Relaxed structures: YTlOSe

Biaxial strain was applied to YTlOSe in the (010) plane. Positive strain is tensile. Indices refer to the conventional cell of the ordered crystal (Pmm2). The atoms and the rest of the lattice relaxed, so that the only stress is the imposed one.

YTlOSe (Pmm2), -0.8% biaxial strain in the (010) plane, relaxed in PBE (GPAW):
{"group": "Pmm2", "cell": {"a": 3.778, "b": 4.666, "c": 6.647}, "sites": [["O", "1c", 0.5, 0, 0.8195], ["Se", "1b", 0, 0.5, 0.1968], ["Tl", "1d", 0.5, 0.5, 0.5507], ["Y", "1a", 0, 0, 0.9628]]}

YTlOSe (Pmm2), +0.8% biaxial strain in the (010) plane, relaxed in PBE (GPAW):
{"group": "Pmm2", "cell": {"a": 3.839, "b": 4.595, "c": 6.754}, "sites": [["O", "1c", 0.5, 0, 0.8249], ["Se", "1b", 0, 0.5, 0.1992], ["Tl", "1d", 0.5, 0.5, 0.5447], ["Y", "1a", 0, 0, 0.961]]}

YTlOSe (Pmm2), +1.6% biaxial strain in the (010) plane, relaxed in PBE (GPAW):
{"group": "Pmm2", "cell": {"a": 3.869, "b": 4.562, "c": 6.808}, "sites": [["O", "1c", 0.5, 0, 0.8277], ["Se", "1b", 0, 0.5, 0.2003], ["Tl", "1d", 0.5, 0.5, 0.5416], ["Y", "1a", 0, 0, 0.9603]]}

YTlOSe (Pmm2), +1.6% biaxial strain in the (010) plane, other dimensions held, relaxed in PBE (GPAW) (doubtful):
{"group": "Pmm2", "cell": {"a": 3.869, "b": 4.63, "c": 6.808}, "sites": [["O", "1c", 0.5, 0, 0.8298], ["Se", "1b", 0, 0.5, 0.1982], ["Tl", "1d", 0.5, 0.5, 0.5401], ["Y", "1a", 0, 0, 0.9619]]}
